Relaxed crystal structures

Ag3VSe4 (P-43m), relaxed in r2SCAN+rVV10:
{"group": "P-43m", "cell": {"a": 6.086}, "sites": [["Ag", "3c", 0, 0.5, 0.5], ["V", "1b", 0.5, 0.5, 0.5], ["Se", "4e", 0.2734, 0.2734, 0.2734]]}

Ag3TaS4 (Pmn21), relaxed in r2SCAN+rVV10:
{"group": "Pmn2_1", "cell": {"a": 7.792, "b": 6.85, "c": 6.859}, "sites": [["Ag", "2a", 0, 0.1469, 0.5], ["Ag", "4b", 0.2556, 0.3158, 0.0103], ["Ta", "2a", 0, 0.8228, -0.0234], ["S", "2a", 0, 0.8263, 0.3073], ["S", "2a", 0, 0.1368, 0.8637], ["S", "4b", 0.2585, 0.337, 0.3713]]}

Au3TaS4 (R3), relaxed in r2SCAN+rVV10:
{"group": "R3", "cell": {"a": 8.417, "c": 8.916}, "sites": [["Au", "9b", 0.2781, -0.0021, 0.235], ["Ta", "3a", 0, 0, -0.0372], ["S", "3a", 0, 0, 0.2369], ["S", "9b", 0.9061, 0.7109, 0.8755]]}
